Relaxed crystal structures

Ag8Hg16In7TcSe32 (P1), relaxed in r2SCAN+rVV10:
{"group": "P1", "cell": {"a": 13.163, "b": 13.336, "c": 13.363, "alpha": 100.86, "beta": 64.51, "gamma": 67.99}, "sites": [["Ag", "1a", 0.0027, 0.0018, 0.0062], ["Ag", "1a", 0.4883, 0.798, 0.2665], ["Ag", "1a", 0.0072, 0.4969, 0.5002], ["Ag", "1a", 0.4971, 0.2512, 0.747], ["Ag", "1a", 0.2957, 0.0844, 0.3611], ["Ag", "1a", 0.749, 0.8723, 0.6176], ["Ag", "1a", 0.2566, 0.622, 0.8617], ["Ag", "1a", 0.7516, 0.3805, 0.1247], ["Hg", "1a", 0.9344, 0.0748, 0.4554], ["Hg", "1a", 0.9174, 0.8331, 0.2528], ["Hg", "1a", 0.4355, 0.8266, 0.694], ["Hg", "1a", 0.4244, 0.5864, 0.493], ["Hg", "1a", 0.9269, 0.5731, 0.9677], ["Hg", "1a", 0.9232, 0.3369, 0.7429], ["Hg", "1a", 0.4224, 0.3333, 0.2197], ["Hg", "1a", 0.4134, 0.0803, 0.0061], ["Hg", "1a", 0.1866, 0.2005, 0.819], ["Hg", "1a", 0.1258, 0.9606, 0.669], ["Hg", "1a", 0.6851, 0.9559, 0.0849], ["Hg", "1a", 0.6578, 0.7142, 0.8863], ["Hg", "1a", 0.1833, 0.7054, 0.3296], ["Hg", "1a", 0.1741, 0.4495, 0.1243], ["Hg", "1a", 0.679, 0.4517, 0.5846], ["Hg", "1a", 0.6685, 0.2095, 0.3806], ["Tc", "1a", 0.5045, 0.9952, 0.4676], ["In", "1a", 0.9947, 0.7436, 0.7242], ["In", "1a", 0.5034, 0.4955, 0.9755], ["In", "1a", 1.0058, 0.2439, 0.2244], ["In", "1a", 0.7423, 0.1221, 0.8496], ["In", "1a", 0.2528, 0.869, 0.0989], ["In", "1a", 0.7531, 0.6139, 0.3401], ["In", "1a", 0.2472, 0.3724, 0.5939], ["Se", "1a", 0.1302, 0.0788, 0.2841], ["Se", "1a", 0.6868, 0.9984, 0.3015], ["Se", "1a", 0.1008, 0.8247, 0.0534], ["Se", "1a", 0.939, 0.8745, 0.4384], ["Se", "1a", 0.6233, 0.8312, 0.5161], ["Se", "1a", 0.184, 0.7448, 0.5466], ["Se", "1a", 0.589, 0.5939, 0.2959], ["Se", "1a", 0.4404, 0.6263, 0.682], ["Se", "1a", 0.1145, 0.5796, 0.784], ["Se", "1a", 0.6884, 0.4982, 0.7949], ["Se", "1a", 0.11, 0.3119, 0.5361], ["Se", "1a", 0.9406, 0.3684, 0.9316], ["Se", "1a", 0.6184, 0.3297, 0.0364], ["Se", "1a", 0.1897, 0.2434, 0.0397], ["Se", "1a", 0.5906, 0.0781, 0.8042], ["Se", "1a", 0.4412, 0.1238, 0.1874], ["Se", "1a", 0.3778, 0.2012, 0.6411], ["Se", "1a", 0.9312, 0.1247, 0.6733], ["Se", "1a", 0.3309, 0.9633, 0.4816], ["Se", "1a", 0.191, 0.0025, 0.822], ["Se", "1a", 0.8741, 0.9574, 0.9047], ["Se", "1a", 0.4364, 0.8698, 0.9153], ["Se", "1a", 0.8395, 0.7043, 0.6809], ["Se", "1a", 0.6892, 0.7546, 0.0652], ["Se", "1a", 0.3788, 0.7095, 0.1603], ["Se", "1a", 0.9439, 0.618, 0.1673], ["Se", "1a", 0.3473, 0.4582, 0.9302], ["Se", "1a", 0.1846, 0.5057, 0.3149], ["Se", "1a", 0.871, 0.4569, 0.4077], ["Se", "1a", 0.4404, 0.3737, 0.4201], ["Se", "1a", 0.8454, 0.2104, 0.1837], ["Se", "1a", 0.691, 0.2486, 0.5655]]}

Ag8Hg16In7RuSe32 (P1), relaxed in r2SCAN+rVV10:
{"group": "P1", "cell": {"a": 13.103, "b": 13.329, "c": 13.442, "alpha": 100.74, "beta": 63.95, "gamma": 68.5}, "sites": [["Ag", "1a", 0.0027, 0.0018, 0.0062], ["Ag", "1a", 0.493, 0.7643, 0.2633], ["Ag", "1a", 0.0026, 0.4984, 0.5057], ["Ag", "1a", 0.4941, 0.2511, 0.7552], ["Ag", "1a", 0.2643, 0.1104, 0.3797], ["Ag", "1a", 0.7457, 0.8725, 0.6282], ["Ag", "1a", 0.2488, 0.6272, 0.8812], ["Ag", "1a", 0.7558, 0.3715, 0.1313], ["Hg", "1a", 0.9277, 0.0774, 0.4718], ["Hg", "1a", 0.893, 0.8483, 0.2703], ["Hg", "1a", 0.4345, 0.8278, 0.7127], ["Hg", "1a", 0.4118, 0.5873, 0.511], ["Hg", "1a", 0.932, 0.5762, 0.9726], ["Hg", "1a", 0.9084, 0.3415, 0.7641], ["Hg", "1a", 0.4309, 0.3316, 0.2228], ["Hg", "1a", 0.4096, 0.0857, 0.013], ["Hg", "1a", 0.1814, 0.1997, 0.8302], ["Hg", "1a", 0.1609, 0.9543, 0.6415], ["Hg", "1a", 0.6693, 0.9495, 0.0846], ["Hg", "1a", 0.6609, 0.706, 0.8875], ["Hg", "1a", 0.173, 0.7009, 0.3348], ["Hg", "1a", 0.1656, 0.4497, 0.1345], ["Hg", "1a", 0.6725, 0.4501, 0.5849], ["Hg", "1a", 0.6633, 0.1909, 0.3871], ["Ru", "1a", 0.4942, 0.9984, 0.505], ["In", "1a", 0.9957, 0.7471, 0.7303], ["In", "1a", 0.4993, 0.4937, 0.9805], ["In", "1a", 0.999, 0.2409, 0.2328], ["In", "1a", 0.7486, 0.1186, 0.8527], ["In", "1a", 0.246, 0.8692, 0.1062], ["In", "1a", 0.7518, 0.6142, 0.348], ["In", "1a", 0.2458, 0.373, 0.6019], ["Se", "1a", 0.1241, 0.0774, 0.2909], ["Se", "1a", 0.6544, 0.9945, 0.3257], ["Se", "1a", 0.087, 0.831, 0.0669], ["Se", "1a", 0.9334, 0.8753, 0.4447], ["Se", "1a", 0.6212, 0.8298, 0.5273], ["Se", "1a", 0.1849, 0.7462, 0.5466], ["Se", "1a", 0.5907, 0.5818, 0.3077], ["Se", "1a", 0.434, 0.6281, 0.6947], ["Se", "1a", 0.1179, 0.5823, 0.7872], ["Se", "1a", 0.6844, 0.4954, 0.7969], ["Se", "1a", 0.0958, 0.3232, 0.5569], ["Se", "1a", 0.9381, 0.3734, 0.9434], ["Se", "1a", 0.6233, 0.3289, 0.0363], ["Se", "1a", 0.1838, 0.2424, 0.0478], ["Se", "1a", 0.5917, 0.0793, 0.8105], ["Se", "1a", 0.4335, 0.1288, 0.1959], ["Se", "1a", 0.3736, 0.2024, 0.6518], ["Se", "1a", 0.94, 0.1219, 0.6762], ["Se", "1a", 0.3594, 0.9593, 0.4538], ["Se", "1a", 0.1894, -0.0009, 0.8209], ["Se", "1a", 0.8677, 0.9569, 0.9156], ["Se", "1a", 0.4355, 0.8711, 0.9262], ["Se", "1a", 0.8411, 0.7044, 0.6868], ["Se", "1a", 0.6883, 0.7463, 0.0684], ["Se", "1a", 0.3709, 0.7065, 0.1643], ["Se", "1a", 0.9413, 0.6215, 0.1753], ["Se", "1a", 0.342, 0.4558, 0.9378], ["Se", "1a", 0.1877, 0.4976, 0.3176], ["Se", "1a", 0.8701, 0.4542, 0.4123], ["Se", "1a", 0.4409, 0.3716, 0.4256], ["Se", "1a", 0.8393, 0.2031, 0.1941], ["Se", "1a", 0.6862, 0.2479, 0.5699]]}

Ag8Hg16In7RhSe32 (P1), relaxed in r2SCAN+rVV10:
{"group": "P1", "cell": {"a": 13.155, "b": 13.326, "c": 13.361, "alpha": 100.77, "beta": 64.36, "gamma": 68.04}, "sites": [["Ag", "1a", 0.0027, 0.0018, 0.0062], ["Ag", "1a", 0.4886, 0.7846, 0.2666], ["Ag", "1a", 0.0058, 0.4991, 0.5017], ["Ag", "1a", 0.4951, 0.2509, 0.7488], ["Ag", "1a", 0.2807, 0.0948, 0.3693], ["Ag", "1a", 0.7468, 0.8724, 0.6205], ["Ag", "1a", 0.2541, 0.6238, 0.8667], ["Ag", "1a", 0.7548, 0.3761, 0.125], ["Hg", "1a", 0.9312, 0.0762, 0.4615], ["Hg", "1a", 0.9098, 0.8394, 0.2582], ["Hg", "1a", 0.4376, 0.8284, 0.6971], ["Hg", "1a", 0.4215, 0.5867, 0.4999], ["Hg", "1a", 0.9276, 0.5749, 0.9702], ["Hg", "1a", 0.9188, 0.3396, 0.7509], ["Hg", "1a", 0.4256, 0.3319, 0.2214], ["Hg", "1a", 0.4154, 0.0817, 0.0089], ["Hg", "1a", 0.189, 0.2005, 0.8206], ["Hg", "1a", 0.1359, 0.9592, 0.6644], ["Hg", "1a", 0.6825, 0.9556, 0.0912], ["Hg", "1a", 0.6584, 0.7143, 0.8893], ["Hg", "1a", 0.1809, 0.7046, 0.3309], ["Hg", "1a", 0.172, 0.4502, 0.1277], ["Hg", "1a", 0.6779, 0.4527, 0.5847], ["Hg", "1a", 0.668, 0.2035, 0.3827], ["Rh", "1a", 0.5012, 0.9957, 0.4755], ["In", "1a", 0.9966, 0.7438, 0.7258], ["In", "1a", 0.5035, 0.4945, 0.9758], ["In", "1a", 1.0044, 0.2454, 0.227], ["In", "1a", 0.7459, 0.1207, 0.8505], ["In", "1a", 0.2518, 0.8701, 0.1004], ["In", "1a", 0.7509, 0.6192, 0.3445], ["In", "1a", 0.2505, 0.3687, 0.5959], ["Se", "1a", 0.1272, 0.0794, 0.287], ["Se", "1a", 0.6783, 0.9984, 0.3105], ["Se", "1a", 0.0983, 0.8264, 0.0572], ["Se", "1a", 0.9377, 0.8748, 0.441], ["Se", "1a", 0.6199, 0.8376, 0.5194], ["Se", "1a", 0.1853, 0.7459, 0.547], ["Se", "1a", 0.5917, 0.5883, 0.2996], ["Se", "1a", 0.4389, 0.6294, 0.6876], ["Se", "1a", 0.1166, 0.5785, 0.7845], ["Se", "1a", 0.6881, 0.4989, 0.7961], ["Se", "1a", 0.1049, 0.3176, 0.5438], ["Se", "1a", 0.9426, 0.3692, 0.9355], ["Se", "1a", 0.62, 0.3295, 0.0369], ["Se", "1a", 0.1906, 0.2429, 0.042], ["Se", "1a", 0.5922, 0.0791, 0.8061], ["Se", "1a", 0.4393, 0.1249, 0.1924], ["Se", "1a", 0.3824, 0.1949, 0.6399], ["Se", "1a", 0.9353, 0.1241, 0.6744], ["Se", "1a", 0.3391, 0.9621, 0.4731], ["Se", "1a", 0.1915, 0.0028, 0.8238], ["Se", "1a", 0.8726, 0.9567, 0.9089], ["Se", "1a", 0.4373, 0.8712, 0.9182], ["Se", "1a", 0.8397, 0.7056, 0.6836], ["Se", "1a", 0.6882, 0.7534, 0.0691], ["Se", "1a", 0.3769, 0.7087, 0.1609], ["Se", "1a", 0.9441, 0.6199, 0.17], ["Se", "1a", 0.3465, 0.4575, 0.9318], ["Se", "1a", 0.1867, 0.5037, 0.3159], ["Se", "1a", 0.8702, 0.4591, 0.4096], ["Se", "1a", 0.4413, 0.3737, 0.4225], ["Se", "1a", 0.8452, 0.2085, 0.1875], ["Se", "1a", 0.6891, 0.2506, 0.5685]]}

Ag8Hg16In7RhSe32 (P1), no spin, relaxed in r2SCAN+rVV10:
{"group": "P1", "cell": {"a": 13.033, "b": 13.346, "c": 13.414, "alpha": 100.89, "beta": 64.04, "gamma": 68.77}, "sites": [["Ag", "1a", 0.0027, 0.0018, 0.0062], ["Ag", "1a", 0.4879, 0.7735, 0.2694], ["Ag", "1a", -0.0053, 0.5061, 0.5059], ["Ag", "1a", 0.4886, 0.2518, 0.7525], ["Ag", "1a", 0.2673, 0.1084, 0.3803], ["Ag", "1a", 0.7365, 0.8754, 0.6235], ["Ag", "1a", 0.2441, 0.6278, 0.8797], ["Ag", "1a", 0.7569, 0.3656, 0.1263], ["Hg", "1a", 0.9271, 0.0768, 0.4679], ["Hg", "1a", 0.8841, 0.8531, 0.2726], ["Hg", "1a", 0.4315, 0.8276, 0.7112], ["Hg", "1a", 0.4139, 0.5869, 0.5043], ["Hg", "1a", 0.9288, 0.5779, 0.9716], ["Hg", "1a", 0.9103, 0.3413, 0.7586], ["Hg", "1a", 0.4291, 0.3312, 0.2202], ["Hg", "1a", 0.4053, 0.0865, 0.0118], ["Hg", "1a", 0.1794, 0.2006, 0.8274], ["Hg", "1a", 0.1607, 0.9555, 0.6392], ["Hg", "1a", 0.6699, 0.9484, 0.0719], ["Hg", "1a", 0.6593, 0.7066, 0.8863], ["Hg", "1a", 0.1725, 0.7009, 0.331], ["Hg", "1a", 0.1635, 0.451, 0.1321], ["Hg", "1a", 0.6683, 0.4516, 0.5846], ["Hg", "1a", 0.6582, 0.1891, 0.3889], ["Rh", "1a", 0.4926, 1.0037, 0.5239], ["In", "1a", 0.9936, 0.7505, 0.726], ["In", "1a", 0.4971, 0.4961, 0.9791], ["In", "1a", 0.9977, 0.2388, 0.2313], ["In", "1a", 0.7462, 0.1202, 0.8475], ["In", "1a", 0.2434, 0.869, 0.1049], ["In", "1a", 0.7523, 0.6061, 0.3387], ["In", "1a", 0.2374, 0.3796, 0.5978], ["Se", "1a", 0.1255, 0.0765, 0.2883], ["Se", "1a", 0.6428, 0.9963, 0.3353], ["Se", "1a", 0.0824, 0.8305, 0.067], ["Se", "1a", 0.9323, 0.8754, 0.443], ["Se", "1a", 0.6231, 0.8177, 0.5193], ["Se", "1a", 0.1851, 0.748, 0.5428], ["Se", "1a", 0.5887, 0.5787, 0.2976], ["Se", "1a", 0.4301, 0.6281, 0.6922], ["Se", "1a", 0.112, 0.5861, 0.7844], ["Se", "1a", 0.6833, 0.4969, 0.7949], ["Se", "1a", 0.0907, 0.3255, 0.5495], ["Se", "1a", 0.9356, 0.3747, 0.941], ["Se", "1a", 0.6209, 0.3286, 0.0321], ["Se", "1a", 0.1803, 0.2439, 0.0468], ["Se", "1a", 0.5872, 0.0802, 0.8074], ["Se", "1a", 0.4334, 0.1277, 0.1933], ["Se", "1a", 0.3623, 0.2143, 0.6518], ["Se", "1a", 0.9403, 0.1224, 0.6724], ["Se", "1a", 0.3612, 0.9645, 0.4602], ["Se", "1a", 0.1876, 0.001, 0.8208], ["Se", "1a", 0.8678, 0.9599, 0.9103], ["Se", "1a", 0.4332, 0.8712, 0.9244], ["Se", "1a", 0.8347, 0.7106, 0.6859], ["Se", "1a", 0.6849, 0.7499, 0.069], ["Se", "1a", 0.3709, 0.7083, 0.1627], ["Se", "1a", 0.9394, 0.6227, 0.1733], ["Se", "1a", 0.3401, 0.4568, 0.9349], ["Se", "1a", 0.186, 0.4986, 0.3158], ["Se", "1a", 0.8678, 0.4524, 0.4086], ["Se", "1a", 0.4397, 0.3719, 0.4228], ["Se", "1a", 0.8351, 0.2016, 0.1947], ["Se", "1a", 0.6852, 0.2484, 0.5693]]}

AgHg2InSe4 (Cm), relaxed in HSEsol:
{"group": "Cm", "cell": {"a": 15.702, "b": 4.275, "c": 7.422, "beta": 116.97}, "sites": [["Ag", "2a", 0, 0, 0], ["Hg", "2a", 0.2379, 0, 0.8703], ["Hg", "2a", 0.7529, 0, 0.422], ["In", "2a", 0.4959, 0, 0.4617], ["Se", "2a", 0.0482, 0, 0.6977], ["Se", "2a", 0.3099, 0, 0.2858], ["Se", "2a", 0.5658, 0, 0.2134], ["Se", "2a", 0.814, 0, 0.8085]]}

Ag8Hg16In7MoSe32 (P1), relaxed in r2SCAN+rVV10:
{"group": "P1", "cell": {"a": 13.119, "b": 13.362, "c": 13.456, "alpha": 100.74, "beta": 63.91, "gamma": 68.6}, "sites": [["Ag", "1a", 0.0027, 0.0018, 0.0062], ["Ag", "1a", 0.4903, 0.7668, 0.2683], ["Ag", "1a", -0.0035, 0.504, 0.51], ["Ag", "1a", 0.4915, 0.2529, 0.7586], ["Ag", "1a", 0.2599, 0.1154, 0.3842], ["Ag", "1a", 0.7416, 0.8755, 0.6309], ["Ag", "1a", 0.2465, 0.6273, 0.8842], ["Ag", "1a", 0.7518, 0.3722, 0.1341], ["Hg", "1a", 0.9252, 0.078, 0.4698], ["Hg", "1a", 0.8993, 0.8424, 0.2691], ["Hg", "1a", 0.4283, 0.8268, 0.7194], ["Hg", "1a", 0.4108, 0.5877, 0.5119], ["Hg", "1a", 0.9258, 0.5799, 0.9741], ["Hg", "1a", 0.9084, 0.3405, 0.7643], ["Hg", "1a", 0.4256, 0.3318, 0.2229], ["Hg", "1a", 0.4076, 0.0866, 0.0153], ["Hg", "1a", 0.1728, 0.2057, 0.8408], ["Hg", "1a", 0.1509, 0.9586, 0.6473], ["Hg", "1a", 0.6689, 0.9523, 0.0874], ["Hg", "1a", 0.6593, 0.708, 0.8906], ["Hg", "1a", 0.1716, 0.7033, 0.3391], ["Hg", "1a", 0.161, 0.4551, 0.1387], ["Hg", "1a", 0.6715, 0.4516, 0.591], ["Hg", "1a", 0.6573, 0.2031, 0.3916], ["Mo", "1a", 0.4953, 1.0011, 0.5066], ["In", "1a", 0.9919, 0.7508, 0.7339], ["In", "1a", 0.4958, 0.4968, 0.9843], ["In", "1a", 0.9976, 0.241, 0.2342], ["In", "1a", 0.744, 0.122, 0.856], ["In", "1a", 0.2446, 0.87, 0.1086], ["In", "1a", 0.7501, 0.6108, 0.3502], ["In", "1a", 0.2383, 0.3794, 0.6071], ["Se", "1a", 0.1226, 0.0785, 0.2921], ["Se", "1a", 0.6623, 0.9975, 0.3217], ["Se", "1a", 0.0866, 0.8321, 0.0675], ["Se", "1a", 0.9314, 0.8766, 0.4477], ["Se", "1a", 0.6209, 0.8231, 0.5309], ["Se", "1a", 0.1828, 0.748, 0.5503], ["Se", "1a", 0.588, 0.5822, 0.309], ["Se", "1a", 0.4322, 0.6262, 0.6961], ["Se", "1a", 0.1127, 0.5873, 0.7918], ["Se", "1a", 0.6821, 0.4979, 0.8012], ["Se", "1a", 0.091, 0.3278, 0.5593], ["Se", "1a", 0.9319, 0.3777, 0.9471], ["Se", "1a", 0.6189, 0.3311, 0.0395], ["Se", "1a", 0.182, 0.2456, 0.0518], ["Se", "1a", 0.5884, 0.0812, 0.8131], ["Se", "1a", 0.4315, 0.129, 0.1981], ["Se", "1a", 0.3623, 0.2133, 0.6614], ["Se", "1a", 0.9347, 0.1244, 0.6778], ["Se", "1a", 0.3514, 0.9625, 0.4582], ["Se", "1a", 0.1878, 0.0015, 0.8213], ["Se", "1a", 0.8649, 0.9607, 0.9175], ["Se", "1a", 0.4336, 0.8725, 0.9288], ["Se", "1a", 0.8372, 0.7086, 0.6909], ["Se", "1a", 0.6831, 0.7511, 0.0733], ["Se", "1a", 0.3688, 0.7086, 0.1674], ["Se", "1a", 0.9363, 0.6224, 0.1779], ["Se", "1a", 0.3399, 0.4573, 0.9411], ["Se", "1a", 0.1838, 0.5009, 0.3215], ["Se", "1a", 0.8689, 0.4527, 0.4143], ["Se", "1a", 0.4351, 0.3739, 0.428], ["Se", "1a", 0.8392, 0.2032, 0.1935], ["Se", "1a", 0.6836, 0.2492, 0.5729]]}

Ag8Hg16In7NbSe32 (P1), relaxed in r2SCAN+rVV10:
{"group": "P1", "cell": {"a": 13.161, "b": 13.329, "c": 13.497, "alpha": 100.73, "beta": 64.04, "gamma": 68.26}, "sites": [["Ag", "1a", 0.0027, 0.0018, 0.0062], ["Ag", "1a", 0.4998, 0.7633, 0.2596], ["Ag", "1a", 0.0003, 0.5021, 0.5062], ["Ag", "1a", 0.4962, 0.2542, 0.7566], ["Ag", "1a", 0.2634, 0.1181, 0.3779], ["Ag", "1a", 0.7482, 0.876, 0.6289], ["Ag", "1a", 0.2502, 0.6272, 0.879], ["Ag", "1a", 0.7518, 0.3752, 0.1314], ["Hg", "1a", 0.9264, 0.0783, 0.4662], ["Hg", "1a", 0.9007, 0.8417, 0.2648], ["Hg", "1a", 0.4277, 0.8289, 0.717], ["Hg", "1a", 0.4092, 0.5878, 0.5109], ["Hg", "1a", 0.9261, 0.5784, 0.9711], ["Hg", "1a", 0.908, 0.3398, 0.7619], ["Hg", "1a", 0.424, 0.3329, 0.2212], ["Hg", "1a", 0.4069, 0.0868, 0.0129], ["Hg", "1a", 0.1747, 0.2035, 0.8372], ["Hg", "1a", 0.1443, 0.9572, 0.6485], ["Hg", "1a", 0.675, 0.9534, 0.0851], ["Hg", "1a", 0.658, 0.7068, 0.8871], ["Hg", "1a", 0.1736, 0.7042, 0.3351], ["Hg", "1a", 0.1605, 0.4556, 0.1362], ["Hg", "1a", 0.6732, 0.4506, 0.5863], ["Hg", "1a", 0.6591, 0.2029, 0.3859], ["Nb", "1a", 0.4907, 0.9971, 0.4894], ["In", "1a", 0.9933, 0.7458, 0.7318], ["In", "1a", 0.4958, 0.4966, 0.9827], ["In", "1a", 0.9963, 0.2448, 0.2328], ["In", "1a", 0.7431, 0.1221, 0.8559], ["In", "1a", 0.245, 0.8716, 0.1076], ["In", "1a", 0.746, 0.6192, 0.3536], ["In", "1a", 0.2442, 0.3726, 0.6051], ["Se", "1a", 0.1213, 0.0818, 0.2912], ["Se", "1a", 0.669, 0.9962, 0.3076], ["Se", "1a", 0.0897, 0.8311, 0.0654], ["Se", "1a", 0.932, 0.8767, 0.4433], ["Se", "1a", 0.6166, 0.8334, 0.5355], ["Se", "1a", 0.1805, 0.7449, 0.5484], ["Se", "1a", 0.5886, 0.5835, 0.3108], ["Se", "1a", 0.4336, 0.6268, 0.6926], ["Se", "1a", 0.1163, 0.5825, 0.7898], ["Se", "1a", 0.681, 0.4963, 0.7985], ["Se", "1a", 0.0925, 0.3279, 0.5596], ["Se", "1a", 0.9331, 0.3758, 0.9432], ["Se", "1a", 0.6184, 0.3318, 0.0398], ["Se", "1a", 0.181, 0.2461, 0.0494], ["Se", "1a", 0.5885, 0.0816, 0.8129], ["Se", "1a", 0.4346, 0.1278, 0.1924], ["Se", "1a", 0.3696, 0.2049, 0.6595], ["Se", "1a", 0.9304, 0.1251, 0.6769], ["Se", "1a", 0.3379, 0.9588, 0.4531], ["Se", "1a", 0.1849, 0.0005, 0.8188], ["Se", "1a", 0.8696, 0.9582, 0.9128], ["Se", "1a", 0.4321, 0.873, 0.9268], ["Se", "1a", 0.8376, 0.7069, 0.6894], ["Se", "1a", 0.6855, 0.751, 0.0665], ["Se", "1a", 0.3705, 0.7088, 0.1655], ["Se", "1a", 0.9343, 0.6227, 0.1763], ["Se", "1a", 0.3394, 0.4585, 0.9405], ["Se", "1a", 0.1826, 0.5022, 0.3187], ["Se", "1a", 0.8674, 0.4572, 0.4143], ["Se", "1a", 0.4338, 0.3735, 0.4263], ["Se", "1a", 0.84, 0.2055, 0.1912], ["Se", "1a", 0.6836, 0.2486, 0.5679]]}

Ag8Hg16PdIn7Se32 (P1), relaxed in r2SCAN+rVV10:
{"group": "P1", "cell": {"a": 13.201, "b": 13.291, "c": 13.474, "alpha": 100.41, "beta": 63.72, "gamma": 68.07}, "sites": [["Ag", "1a", 0.0027, 0.0018, 0.0062], ["Ag", "1a", 0.4934, 0.759, 0.2644], ["Ag", "1a", 0.0003, 0.4963, 0.5082], ["Ag", "1a", 0.4902, 0.2523, 0.7598], ["Ag", "1a", 0.2554, 0.1153, 0.3819], ["Ag", "1a", 0.7463, 0.8687, 0.631], ["Ag", "1a", 0.2455, 0.6259, 0.8837], ["Ag", "1a", 0.7482, 0.3753, 0.1347], ["Hg", "1a", 0.9204, 0.076, 0.4732], ["Hg", "1a", 0.8983, 0.8392, 0.2671], ["Hg", "1a", 0.4296, 0.8256, 0.7077], ["Hg", "1a", 0.4059, 0.5825, 0.5153], ["Hg", "1a", 0.9221, 0.5746, 0.9727], ["Hg", "1a", 0.9034, 0.3374, 0.767], ["Hg", "1a", 0.4228, 0.3257, 0.2227], ["Hg", "1a", 0.4119, 0.079, 0.0102], ["Hg", "1a", 0.1807, 0.1988, 0.8333], ["Hg", "1a", 0.1619, 0.9562, 0.6338], ["Hg", "1a", 0.6738, 0.9528, 0.1039], ["Hg", "1a", 0.6521, 0.7111, 0.8927], ["Hg", "1a", 0.1726, 0.7005, 0.341], ["Hg", "1a", 0.1585, 0.451, 0.1386], ["Hg", "1a", 0.6706, 0.4505, 0.5895], ["Hg", "1a", 0.66, 0.196, 0.3875], ["Pd", "1a", 0.4941, 0.9964, 0.5006], ["In", "1a", 0.9929, 0.7465, 0.7357], ["In", "1a", 0.4968, 0.493, 0.9836], ["In", "1a", 0.9977, 0.2403, 0.233], ["In", "1a", 0.7454, 0.1177, 0.8583], ["In", "1a", 0.2446, 0.8683, 0.1092], ["In", "1a", 0.7477, 0.6164, 0.3563], ["In", "1a", 0.2444, 0.3702, 0.6091], ["Se", "1a", 0.1176, 0.0776, 0.2947], ["Se", "1a", 0.6675, 0.9937, 0.3158], ["Se", "1a", 0.0875, 0.8312, 0.0681], ["Se", "1a", 0.931, 0.8718, 0.445], ["Se", "1a", 0.6225, 0.8267, 0.5341], ["Se", "1a", 0.1808, 0.7455, 0.5514], ["Se", "1a", 0.5878, 0.5824, 0.3164], ["Se", "1a", 0.4301, 0.6259, 0.6968], ["Se", "1a", 0.1137, 0.5815, 0.7937], ["Se", "1a", 0.6809, 0.4958, 0.8005], ["Se", "1a", 0.0935, 0.324, 0.5639], ["Se", "1a", 0.9342, 0.3699, 0.9449], ["Se", "1a", 0.617, 0.3287, 0.0428], ["Se", "1a", 0.1835, 0.2404, 0.0488], ["Se", "1a", 0.5925, 0.078, 0.8117], ["Se", "1a", 0.4322, 0.1217, 0.1939], ["Se", "1a", 0.3699, 0.2053, 0.661], ["Se", "1a", 0.9329, 0.1205, 0.6779], ["Se", "1a", 0.3529, 0.9584, 0.4486], ["Se", "1a", 0.1852, -0.0024, 0.8174], ["Se", "1a", 0.8652, 0.9563, 0.9206], ["Se", "1a", 0.4298, 0.8691, 0.9249], ["Se", "1a", 0.8409, 0.7019, 0.6917], ["Se", "1a", 0.6816, 0.7482, 0.0707], ["Se", "1a", 0.3684, 0.7054, 0.168], ["Se", "1a", 0.9354, 0.6185, 0.1756], ["Se", "1a", 0.3389, 0.4566, 0.9435], ["Se", "1a", 0.182, 0.4976, 0.3202], ["Se", "1a", 0.869, 0.452, 0.4158], ["Se", "1a", 0.4343, 0.3692, 0.4266], ["Se", "1a", 0.8386, 0.2046, 0.1939], ["Se", "1a", 0.6801, 0.2484, 0.5715]]}
